Relaxed structures: Fm-3m Au(111) on Ama2 Sr2GeSe4(100)

11 cells of Au(111) on 2 of Sr2GeSe4(100), with [2-31] along [001]; the film is strained by +2.1% and −4.5% in the plane and +1.6% along its normal. The learned potential PET-MAD placed the film on the substrate, for up to three pairs of terminations. DFT then relaxed up to 6 Å on each side of the interface, with the rest of the substrate held and the rest of the film rigid, and the same atoms of each slab alone.

The interface (Au55Ge8Se32Sr16), relaxed in r2SCAN+rVV10:
111
Lattice="4.2842 6.0814 0 -8.6325 6.0814 0 0 0 44.8" pbc="T T F"
Sr -8.513 6.021 6.551
Se 1.458 6.851 6.79
Se -5.486 6.53 6.867
Se -2.142 7.583 8.345
Se -2.486 4.255 8.57
Ge -4.462 7.771 8.604
Ge -2.149 1.953 8.719
Se -4.857 10.132 8.684
Se 0.225 1.731 8.797
Sr 0.637 4.69 8.853
Sr -5.51 4.27 9.078
Se -5.17 6.9 10.693
Se 1.234 7.047 10.693
Sr -2.142 6.195 11.164
Sr -4.351 12.145 11.243
Se -0.351 3.495 11.869
Se -2.526 9.577 11.869
Sr -2.434 2.212 13.817
Ge -6.107 4.638 13.817
Ge 0.352 4.638 13.817
Se -3.778 5.083 13.817
Se 2.68 5.083 13.817
Se -7.174 6.765 13.817
Se -0.715 6.765 13.817
Sr -4.608 8.293 13.817
Se -0.351 3.495 15.765
Se -2.526 9.577 15.765
Sr 0.001 0.002 16.39
Sr -2.173 6.083 16.39
Se -5.223 6.927 17.016
Se 1.236 6.927 17.016
Se 0.153 1.604 18.964
Ge -2.209 1.893 18.964
Se -2.574 4.235 18.964
Sr -5.73 4.534 18.964
Sr 0.728 4.534 18.964
Se -2.021 7.685 18.964
Ge -4.383 7.974 18.964
Se -4.748 10.316 18.964
Se -5.223 6.927 20.912
Se 1.236 6.927 20.912
Sr -2.181 6.049 21.509
Sr -8.541 6.19 21.639
Se -0.212 3.49 22.077
Se -2.644 9.621 22.094
Sr -4.953 8.413 23.738
Se -3.9 4.871 23.907
Se -0.599 6.848 23.924
Sr -2.266 2.147 24.007
Ge 0.457 4.714 24.015
Ge -6.248 4.556 24.128
Se 2.733 5.188 24.246
Se -7.223 6.639 24.526
Se -0.401 3.583 25.939
Se -2.737 9.193 25.881
Sr -2.327 6.061 26.126
Au -0.066 0.094 28.426
Au 0.742 2.802 28.421
Au -5.949 6.735 28.41
Au -2.438 10.089 28.387
Au -2.062 2.257 28.503
Au -3.97 4.472 28.522
Au 1.514 5.603 28.469
Au -0.479 7.77 28.535
Au -5.2 9.501 28.451
Au -3.274 7.287 28.734
Au -1.212 5.011 28.751
Au 1.91 3.997 30.933
Au -5.551 5.125 30.909
Au -7.498 7.313 30.914
Au -3.978 10.639 30.916
Au -3.553 2.903 30.988
Au -0.801 3.381 31
Au -2.8 5.66 31.047
Au -0.032 6.211 31.017
Au 2.7 6.735 30.959
Au -4.788 7.909 31.02
Au -2.009 8.474 30.972
Au -0.386 1.856 33.36
Au -2.351 4.067 33.36
Au 0.387 4.62 33.36
Au 3.125 5.173 33.36
Au -7.054 5.726 33.36
Au -4.316 6.279 33.36
Au -1.578 6.831 33.36
Au 1.16 7.384 33.36
Au -6.281 8.49 33.36
Au -3.543 9.043 33.36
Au -0.805 9.596 33.36
Au 0.01 0.204 35.772
Au -1.954 2.415 35.772
Au 0.783 2.968 35.772
Au -3.919 4.627 35.772
Au -1.181 5.18 35.772
Au 1.557 5.732 35.772
Au -5.884 6.838 35.772
Au -3.146 7.391 35.772
Au -0.408 7.944 35.772
Au -5.111 9.602 35.772
Au -2.373 10.155 35.772
Au -3.515 2.982 38.248
Au -0.777 3.535 38.248
Au 1.961 4.088 38.248
Au -5.479 5.194 38.248
Au -2.741 5.747 38.248
Au -0.004 6.3 38.248
Au 2.734 6.852 38.248
Au -7.444 7.405 38.248
Au -4.706 7.958 38.248
Au -1.968 8.511 38.248
Au -3.933 10.722 38.248

The strained slab of Fm-3m Au(111) alone (Au55), relaxed in r2SCAN+rVV10:
55
Lattice="4.2842 6.0814 0 -8.6325 6.0814 0 0 0 23.04" pbc="T T F"
Au -0.034 0.069 6.636
Au -1.999 2.281 6.629
Au 0.74 2.832 6.634
Au -3.964 4.488 6.637
Au -1.226 5.042 6.635
Au 1.51 5.599 6.632
Au -5.93 6.699 6.636
Au -3.194 7.254 6.633
Au -0.456 7.805 6.638
Au -5.155 9.467 6.635
Au -2.417 10.017 6.635
Au -3.556 2.891 9.11
Au -0.819 3.442 9.11
Au 1.92 3.995 9.108
Au -5.52 5.104 9.11
Au -2.783 5.658 9.109
Au -0.047 6.205 9.11
Au 2.693 6.76 9.107
Au -7.487 7.313 9.109
Au -4.748 7.868 9.109
Au -2.01 8.422 9.11
Au -3.975 10.63 9.11
Au -0.413 1.825 11.522
Au -2.378 4.036 11.522
Au 0.36 4.589 11.522
Au 3.098 5.142 11.522
Au -7.08 5.695 11.522
Au -4.342 6.248 11.522
Au -1.605 6.801 11.522
Au 1.133 7.353 11.522
Au -6.307 8.459 11.522
Au -3.569 9.012 11.522
Au -0.831 9.565 11.522
Au -0.016 0.173 13.935
Au -1.981 2.385 13.935
Au 0.757 2.937 13.935
Au -3.946 4.596 13.935
Au -1.208 5.149 13.935
Au 1.53 5.702 13.935
Au -5.911 6.807 13.935
Au -3.173 7.36 13.935
Au -0.435 7.913 13.935
Au -5.138 9.572 13.935
Au -2.4 10.124 13.935
Au -3.541 2.952 16.411
Au -0.803 3.505 16.411
Au 1.935 4.057 16.411
Au -5.506 5.163 16.411
Au -2.768 5.716 16.411
Au -0.03 6.269 16.411
Au 2.708 6.822 16.411
Au -7.471 7.375 16.411
Au -4.733 7.927 16.411
Au -1.995 8.48 16.411
Au -3.96 10.692 16.411
